Relaxed surfaces of SnZnIn2O6 (Ibca)

Miller indices refer to the conventional cell with roughly a = 10.0 Å, b = 10.0 Å, c = 10.0 Å. A slab's termination, or an adsorbate's site, needn't be the most stable one. Unless it was free, the lattice is the bulk crystal's, which may come from another functional.

A (111) slab with OH added as an adsorbate (1 H, 24 In, 73 O, 12 Sn and 12 Zn atoms, net moment 1 μB), relaxed in r2SCAN with the first 62 atoms held:
122
Lattice="14.0868 0 0 7.0379 12.2183 0 0 0 22.2058" pbc="T T F"
O 1.636 0.856 5.882
O 12.479 0.943 5.911
O 6.944 10.297 5.954
O 14.314 3.977 6.267
O 17.594 10.355 6.335
O 15.733 6.915 6.365
O 8.973 7.242 6.424
O 12.172 7.291 6.418
O 10.439 9.953 6.389
O 14.273 10.182 6.431
O 8.844 0.803 6.491
O 3.144 4.12 6.489
In 16.058 9.051 6.741
Zn 1.691 2.692 6.791
In 13.838 5.939 6.753
Zn 12.267 9.345 6.794
In 10.236 12.008 6.844
Sn 7.035 12.174 6.775
In 12.665 2.83 6.861
O 5.445 5.344 6.865
Zn 19.376 9.56 6.892
In 10.801 0.093 7.028
Sn 17.506 6.022 7.034
In 8.527 9.296 6.992
Sn 10.564 6.18 7.066
Sn 14.187 12.141 7.069
In 4.915 3.22 7.209
In 7.279 6.225 7.2
O 6.644 2.031 7.306
Zn 8.817 2.661 7.285
O 8.95 4.708 7.315
O 11.983 4.796 7.397
O 17.971 7.954 7.444
O 12.267 11.622 7.44
O 3.478 1.696 7.796
O 10.859 2.186 7.82
O 6.682 8.261 7.807
O 14.149 1.743 7.967
O 8.549 11.286 7.971
O 19.578 11.342 8.004
O 14.081 6.275 8.847
O 12.473 9.008 8.82
O 15.648 9.033 8.84
O 17.383 5.818 9.067
O 10.479 6.409 9.079
O 14.447 12.061 9.091
O 8.638 2.726 9.326
O 5.098 3.396 9.336
O 7.265 6.037 9.329
O 8.885 8.818 9.291
O 10.21 0.017 9.368
O 1.981 3.264 9.496
In 17.392 7.954 9.62
In 12.562 11.034 9.597
In 6.725 1.927 9.685
In 9.019 4.846 9.667
Zn 12.285 5.314 9.686
Sn 3.511 2.002 9.853
Sn 10.554 2.002 9.853
Zn 5.311 5.35 9.855
Sn 7.03 8.111 9.853
Sn 14.073 8.111 9.853
Zn 8.762 10.934 9.878
In 14.393 2.066 10.037
Zn 15.861 10.905 10.007
In 19.129 11.377 10.046
In 15.578 5.188 10.098
In 10.753 8.278 10.078
O 5.057 0.733 10.212
O 10.881 3.992 10.35
O 12.456 1.275 10.355
O 5.174 7.396 10.423
O 6.801 10.179 10.389
O 1.956 0.642 10.461
O 13.676 4.173 10.6
O 17.667 9.814 10.624
O 10.748 10.411 10.621
O 12.49 7.203 10.867
O 15.677 7.229 10.883
O 14.067 9.952 10.852
O 6.97 2.281 11.725
O 8.557 4.933 11.699
O 3.687 2.349 11.85
O 5.452 4.928 11.781
O 10.25 1.828 11.888
O 7.362 7.948 11.915
O 15.854 4.645 12.198
O 14.387 2 12.305
O 10.149 8.292 12.25
O 16.16 11.434 12.318
Zn 12.307 1.369 12.407
O 19.193 11.515 12.392
In 6.791 10.021 12.525
Sn 13.959 4.083 12.632
Sn 17.577 10.047 12.638
In 2.145 1.015 12.703
In 10.313 3.936 12.679
In 5.452 6.908 12.706
Sn 10.59 10.25 12.657
In 8.453 1.189 12.848
Zn 5.32 1.293 12.793
Zn 8.779 6.739 12.772
Sn 7.026 4.065 12.867
Zn 15.861 6.853 12.91
In 14.296 10.288 12.942
O 8.605 10.932 12.897
In 12.085 7.199 12.965
In 3.678 4.124 13.068
O 12.248 3.237 13.228
O 10.936 12.128 13.197
O 13.859 6.054 13.275
O 15.967 8.932 13.282
O 19.167 8.97 13.262
O 12.382 9.336 13.318
O 6.789 0.049 13.396
O 10.525 5.908 13.365
O 17.671 6.225 13.415
O 7.119 5.95 13.735
O 5.456 3.115 13.828
O 8.624 3.095 13.769
O 2.407 2.635 14.205
H 2.797 2.372 15.045

A (111) slab with OH added as an adsorbate (1 H, 24 In, 73 O, 12 Sn and 12 Zn atoms, net moment 1 μB), relaxed in r2SCAN with the first 62 atoms held:
122
Lattice="14.0868 0 0 7.0379 12.2183 0 0 0 22.2058" pbc="T T F"
O 1.636 0.856 5.882
O 12.479 0.943 5.911
O 6.944 10.297 5.954
O 14.314 3.977 6.267
O 17.594 10.355 6.335
O 15.733 6.915 6.365
O 8.973 7.242 6.424
O 12.172 7.291 6.418
O 10.439 9.953 6.389
O 14.273 10.182 6.431
O 8.844 0.803 6.491
O 3.144 4.12 6.489
In 16.058 9.051 6.741
Zn 1.691 2.692 6.791
In 13.838 5.939 6.753
Zn 12.267 9.345 6.794
In 10.236 12.008 6.844
Sn 7.035 12.174 6.775
In 12.665 2.83 6.861
O 5.445 5.344 6.865
Zn 19.376 9.56 6.892
In 10.801 0.093 7.028
Sn 17.506 6.022 7.034
In 8.527 9.296 6.992
Sn 10.564 6.18 7.066
Sn 14.187 12.141 7.069
In 4.915 3.22 7.209
In 7.279 6.225 7.2
O 6.644 2.031 7.306
Zn 8.817 2.661 7.285
O 8.95 4.708 7.315
O 11.983 4.796 7.397
O 17.971 7.954 7.444
O 12.267 11.622 7.44
O 3.478 1.696 7.796
O 10.859 2.186 7.82
O 6.682 8.261 7.807
O 14.149 1.743 7.967
O 8.549 11.286 7.971
O 19.578 11.342 8.004
O 14.081 6.275 8.847
O 12.473 9.008 8.82
O 15.648 9.033 8.84
O 17.383 5.818 9.067
O 10.479 6.409 9.079
O 14.447 12.061 9.091
O 8.638 2.726 9.326
O 5.098 3.396 9.336
O 7.265 6.037 9.329
O 8.885 8.818 9.291
O 10.21 0.017 9.368
O 1.981 3.264 9.496
In 17.392 7.954 9.62
In 12.562 11.034 9.597
In 6.725 1.927 9.685
In 9.019 4.846 9.667
Zn 12.285 5.314 9.686
Sn 3.511 2.002 9.853
Sn 10.554 2.002 9.853
Zn 5.311 5.35 9.855
Sn 7.03 8.111 9.853
Sn 14.073 8.111 9.853
Zn 15.854 10.836 9.855
Zn 8.778 10.861 9.93
In 14.38 2.069 10.013
In 15.576 5.181 10.095
In 10.768 8.274 10.079
In 19.1 11.359 10.051
O 5.044 0.742 10.213
O 1.947 0.642 10.318
O 12.461 1.272 10.377
O 10.894 3.984 10.358
O 5.167 7.419 10.435
O 6.7 10.106 10.354
O 13.696 4.148 10.604
O 17.554 9.852 10.697
O 10.831 10.346 10.745
O 14.159 9.972 10.839
O 12.527 7.164 10.856
O 15.683 7.194 10.856
O 6.998 2.298 11.718
O 8.592 4.93 11.709
O 5.535 4.961 11.74
O 10.205 1.774 11.866
O 3.566 2.316 11.907
O 7.383 7.937 11.925
O 10.172 8.107 12.152
O 15.882 4.626 12.274
Zn 12.251 1.312 12.419
O 14.475 1.982 12.383
O 8.574 10.906 12.372
O 19.203 11.503 12.37
In 2.108 0.773 12.456
In 6.756 10.016 12.499
Sn 13.953 4.048 12.624
In 10.295 3.891 12.664
In 5.53 6.933 12.713
Sn 17.568 10.012 12.733
Zn 8.816 6.775 12.783
In 8.422 1.158 12.905
Zn 5.254 1.283 12.853
Sn 7.047 4.038 12.894
In 3.836 4.211 12.863
Zn 15.888 6.828 12.885
Sn 10.551 10.113 12.852
In 12.097 7.159 12.961
In 14.32 10.243 12.966
O 16.259 11.432 13.065
O 6.705 0.009 13.236
O 12.239 3.174 13.187
O 15.955 8.817 13.218
O 13.832 5.978 13.287
O 3.648 6.253 13.343
O 19.192 8.971 13.311
O 12.457 9.241 13.264
O 10.835 12.098 13.268
O 10.528 5.854 13.435
O 7.2 5.95 13.727
O 8.632 3.067 13.797
O 5.413 3.158 13.805
O 9.747 9.404 14.541
H 10.023 9.895 15.32

A (111) slab with OH added as an adsorbate (1 H, 24 In, 73 O, 12 Sn and 12 Zn atoms, net moment 1 μB), relaxed in r2SCAN with the first 62 atoms held:
122
Lattice="14.0868 0 0 7.0379 12.2183 0 0 0 22.2058" pbc="T T F"
O 1.636 0.856 5.882
O 12.479 0.943 5.911
O 6.944 10.297 5.954
O 14.314 3.977 6.267
O 17.594 10.355 6.335
O 15.733 6.915 6.365
O 8.973 7.242 6.424
O 12.172 7.291 6.418
O 10.439 9.953 6.389
O 14.273 10.182 6.431
O 8.844 0.803 6.491
O 3.144 4.12 6.489
In 16.058 9.051 6.741
Zn 1.691 2.692 6.791
In 13.838 5.939 6.753
Zn 12.267 9.345 6.794
In 10.236 12.008 6.844
Sn 7.035 12.174 6.775
In 12.665 2.83 6.861
O 5.445 5.344 6.865
Zn 19.376 9.56 6.892
In 10.801 0.093 7.028
Sn 17.506 6.022 7.034
In 8.527 9.296 6.992
Sn 10.564 6.18 7.066
Sn 14.187 12.141 7.069
In 4.915 3.22 7.209
In 7.279 6.225 7.2
O 6.644 2.031 7.306
Zn 8.817 2.661 7.285
O 8.95 4.708 7.315
O 11.983 4.796 7.397
O 17.971 7.954 7.444
O 12.267 11.622 7.44
O 3.478 1.696 7.796
O 10.859 2.186 7.82
O 6.682 8.261 7.807
O 14.149 1.743 7.967
O 8.549 11.286 7.971
O 19.578 11.342 8.004
O 14.081 6.275 8.847
O 12.473 9.008 8.82
O 15.648 9.033 8.84
O 17.383 5.818 9.067
O 10.479 6.409 9.079
O 14.447 12.061 9.091
O 8.638 2.726 9.326
O 5.098 3.396 9.336
O 7.265 6.037 9.329
O 8.885 8.818 9.291
O 10.21 0.017 9.368
O 1.981 3.264 9.496
In 17.392 7.954 9.62
In 12.562 11.034 9.597
In 6.725 1.927 9.685
In 9.019 4.846 9.667
Zn 12.285 5.314 9.686
Sn 3.511 2.002 9.853
Sn 10.554 2.002 9.853
Zn 5.311 5.35 9.855
Sn 7.03 8.111 9.853
Sn 14.073 8.111 9.853
Zn 8.75 10.872 9.852
In 14.38 2.078 10.019
Zn 15.871 10.919 10.006
In 19.112 11.356 10.044
In 15.58 5.189 10.109
In 10.774 8.279 10.055
O 5.037 0.742 10.205
O 1.924 0.612 10.373
O 12.468 1.303 10.354
O 10.871 4.002 10.368
O 5.181 7.374 10.405
O 6.813 10.147 10.382
O 13.696 4.165 10.618
O 10.74 10.41 10.631
O 17.737 9.779 10.682
O 12.487 7.158 10.853
O 15.675 7.208 10.882
O 13.905 9.875 10.878
O 8.525 4.918 11.731
O 7.004 2.164 11.755
O 5.562 4.966 11.768
O 10.27 1.817 11.896
O 3.562 2.317 11.907
O 7.347 7.912 11.942
O 15.982 11.39 11.923
O 10.157 8.254 12.214
O 15.895 4.599 12.26
O 19.259 11.565 12.303
Zn 12.298 1.352 12.416
O 14.482 1.984 12.404
In 2.119 0.792 12.494
In 6.741 10.037 12.514
Sn 13.977 4.088 12.639
In 5.424 7.024 12.634
In 10.322 3.892 12.692
Zn 8.851 6.735 12.715
Sn 10.624 10.193 12.659
Sn 17.51 10.254 12.738
O 8.611 10.866 12.845
Zn 5.389 1.249 12.933
Sn 7.042 3.914 12.857
In 3.832 4.212 12.851
Zn 15.884 6.966 12.907
In 12.107 7.169 12.949
In 14.279 10.281 12.926
In 8.586 1.017 12.978
O 12.284 3.215 13.225
O 10.923 12.1 13.201
O 13.885 6.049 13.275
O 3.615 6.268 13.322
O 15.941 8.976 13.274
O 19.13 9.05 13.28
O 10.55 5.868 13.351
O 12.358 9.295 13.364
O 6.826 0.002 13.536
O 7.173 5.929 13.716
O 8.645 3.038 13.788
O 5.406 3.147 13.82
O 17.068 11.709 14.187
H 17.384 11.652 15.092

A (111) slab (24 In, 72 O, 12 Sn and 12 Zn atoms), relaxed in HSE06+D4 with the first 62 atoms held:
120
Lattice="14.0868 0 0 7.0379 12.2183 0 0 0 22.2058" pbc="T T F"
O 1.636 0.856 5.882
O 12.479 0.943 5.911
O 6.944 10.297 5.954
O 14.314 3.977 6.267
O 17.594 10.355 6.335
O 15.733 6.915 6.365
O 8.973 7.242 6.424
O 12.172 7.291 6.418
O 10.439 9.953 6.389
O 14.273 10.182 6.431
O 8.844 0.803 6.491
O 3.144 4.12 6.489
In 16.058 9.051 6.741
Zn 1.691 2.692 6.791
In 13.838 5.939 6.753
Zn 12.267 9.345 6.794
In 10.236 12.008 6.844
Sn 7.035 12.174 6.775
In 12.665 2.83 6.861
O 5.445 5.344 6.865
Zn 19.376 9.56 6.892
In 10.801 0.093 7.028
Sn 17.506 6.022 7.034
In 8.527 9.296 6.992
Sn 10.564 6.18 7.066
Sn 14.187 12.141 7.069
In 4.915 3.22 7.209
In 7.279 6.225 7.2
O 6.644 2.031 7.306
Zn 8.817 2.661 7.285
O 8.95 4.708 7.315
O 11.983 4.796 7.397
O 17.971 7.954 7.444
O 12.267 11.622 7.44
O 3.478 1.696 7.796
O 10.859 2.186 7.82
O 6.682 8.261 7.807
O 14.149 1.743 7.967
O 8.549 11.286 7.971
O 19.578 11.342 8.004
O 14.081 6.275 8.847
O 12.473 9.008 8.82
O 15.648 9.033 8.84
O 17.383 5.818 9.067
O 10.479 6.409 9.079
O 14.447 12.061 9.091
O 8.638 2.726 9.326
O 5.098 3.396 9.336
O 7.265 6.037 9.329
O 8.885 8.818 9.291
O 10.21 0.017 9.368
O 1.981 3.264 9.496
In 17.392 7.954 9.62
In 12.562 11.034 9.597
In 6.725 1.927 9.685
In 9.019 4.846 9.667
Zn 12.285 5.314 9.686
Sn 3.511 2.002 9.853
Sn 10.554 2.002 9.853
Zn 5.311 5.35 9.855
Sn 7.03 8.111 9.853
Sn 14.073 8.111 9.853
Zn 8.74 10.87 9.841
In 14.388 2.078 10.003
Zn 15.863 10.909 9.997
In 19.124 11.383 10.022
In 15.582 5.187 10.083
In 10.757 8.274 10.056
O 5.041 0.743 10.192
O 10.889 3.982 10.329
O 1.925 0.616 10.35
O 12.472 1.28 10.356
O 5.174 7.41 10.403
O 6.78 10.176 10.357
O 13.703 4.154 10.584
O 17.678 9.81 10.596
O 10.77 10.407 10.609
O 12.499 7.197 10.841
O 14.053 9.939 10.841
O 15.672 7.212 10.86
O 6.963 2.262 11.718
O 5.511 4.932 11.72
O 8.562 4.871 11.683
O 10.248 1.819 11.866
O 3.532 2.306 11.891
O 7.371 7.963 11.879
O 15.875 4.599 12.232
O 10.182 8.278 12.214
O 16.167 11.428 12.263
Zn 12.295 1.347 12.388
O 14.475 1.978 12.372
O 19.192 11.508 12.356
In 2.101 0.777 12.459
In 6.77 9.994 12.467
In 10.307 3.912 12.648
Sn 13.961 4.084 12.591
Sn 17.581 10.049 12.591
Sn 10.637 10.197 12.624
In 5.529 6.923 12.683
In 8.443 1.173 12.799
In 3.824 4.211 12.818
Zn 8.764 6.653 12.78
O 8.606 10.868 12.78
Zn 5.329 1.303 12.893
Sn 7.021 4.044 12.901
Zn 15.89 6.878 12.873
In 12.086 7.172 12.921
In 14.309 10.284 12.913
O 12.271 3.214 13.165
O 13.856 6.03 13.226
O 15.978 8.952 13.245
O 19.163 8.984 13.226
O 10.894 12.088 13.177
O 10.557 5.87 13.31
O 3.627 6.257 13.272
O 12.408 9.308 13.288
O 6.808 0.019 13.39
O 8.628 3.056 13.745
O 7.101 5.917 13.711
O 5.382 3.151 13.779

A (111) slab with OH added as an adsorbate (1 H, 24 In, 73 O, 12 Sn and 12 Zn atoms, net moment 1 μB), relaxed in HSE06+D4 with the first 62 atoms held:
122
Lattice="14.0868 0 0 7.0379 12.2183 0 0 0 22.2058" pbc="T T F"
O 1.636 0.856 5.882
O 12.479 0.943 5.911
O 6.944 10.297 5.954
O 14.314 3.977 6.267
O 17.594 10.355 6.335
O 15.733 6.915 6.365
O 8.973 7.242 6.424
O 12.172 7.291 6.418
O 10.439 9.953 6.389
O 14.273 10.182 6.431
O 8.844 0.803 6.491
O 3.144 4.12 6.489
In 16.058 9.051 6.741
Zn 1.691 2.692 6.791
In 13.838 5.939 6.753
Zn 12.267 9.345 6.794
In 10.236 12.008 6.844
Sn 7.035 12.174 6.775
In 12.665 2.83 6.861
O 5.445 5.344 6.865
Zn 19.376 9.56 6.892
In 10.801 0.093 7.028
Sn 17.506 6.022 7.034
In 8.527 9.296 6.992
Sn 10.564 6.18 7.066
Sn 14.187 12.141 7.069
In 4.915 3.22 7.209
In 7.279 6.225 7.2
O 6.644 2.031 7.306
Zn 8.817 2.661 7.285
O 8.95 4.708 7.315
O 11.983 4.796 7.397
O 17.971 7.954 7.444
O 12.267 11.622 7.44
O 3.478 1.696 7.796
O 10.859 2.186 7.82
O 6.682 8.261 7.807
O 14.149 1.743 7.967
O 8.549 11.286 7.971
O 19.578 11.342 8.004
O 14.081 6.275 8.847
O 12.473 9.008 8.82
O 15.648 9.033 8.84
O 17.383 5.818 9.067
O 10.479 6.409 9.079
O 14.447 12.061 9.091
O 8.638 2.726 9.326
O 5.098 3.396 9.336
O 7.265 6.037 9.329
O 8.885 8.818 9.291
O 10.21 0.017 9.368
O 1.981 3.264 9.496
In 17.392 7.954 9.62
In 12.562 11.034 9.597
In 6.725 1.927 9.685
In 9.019 4.846 9.667
Zn 12.285 5.314 9.686
Sn 3.511 2.002 9.853
Sn 10.554 2.002 9.853
Zn 5.311 5.35 9.855
Sn 7.03 8.111 9.853
Sn 14.073 8.111 9.853
Zn 8.747 10.928 9.867
In 14.396 2.065 10.016
Zn 15.872 10.893 9.976
In 19.128 11.382 10.026
In 15.567 5.19 10.053
In 10.752 8.281 10.05
O 5.075 0.729 10.266
O 12.455 1.277 10.339
O 10.874 3.985 10.338
O 1.978 0.656 10.447
O 5.169 7.384 10.411
O 6.787 10.182 10.359
O 13.671 4.159 10.558
O 17.672 9.812 10.598
O 10.76 10.414 10.591
O 12.492 7.211 10.841
O 14.066 9.948 10.826
O 15.672 7.229 10.851
O 6.915 2.313 11.735
O 8.579 4.928 11.669
O 3.724 2.349 11.84
O 5.439 4.881 11.783
O 10.226 1.833 11.863
O 7.348 7.964 11.878
O 15.825 4.643 12.131
O 10.151 8.291 12.203
O 14.407 2.009 12.267
O 16.184 11.44 12.323
Zn 12.312 1.353 12.377
O 19.194 11.506 12.356
Zn 5.31 1.068 12.459
In 6.782 10.004 12.478
In 10.329 3.934 12.645
Sn 13.943 4.084 12.571
Sn 17.583 10.051 12.598
Sn 10.566 10.221 12.609
In 2.149 1.019 12.666
In 5.469 6.902 12.691
In 8.435 1.191 12.8
Sn 7.074 4.127 12.825
Zn 8.77 6.725 12.778
O 8.59 10.906 12.839
Zn 15.857 6.868 12.865
In 12.081 7.195 12.921
In 14.306 10.259 12.897
In 3.619 4.156 12.968
O 10.897 12.091 13.142
O 12.255 3.222 13.178
O 13.841 6.034 13.222
O 15.971 8.941 13.235
O 19.155 8.971 13.219
O 6.785 0.013 13.265
O 10.548 5.894 13.312
O 17.668 6.222 13.344
O 12.377 9.326 13.264
O 8.614 3.093 13.717
O 7.091 5.945 13.708
O 5.456 3.189 13.863
O 2.421 2.66 14.149
H 2.839 2.397 14.97
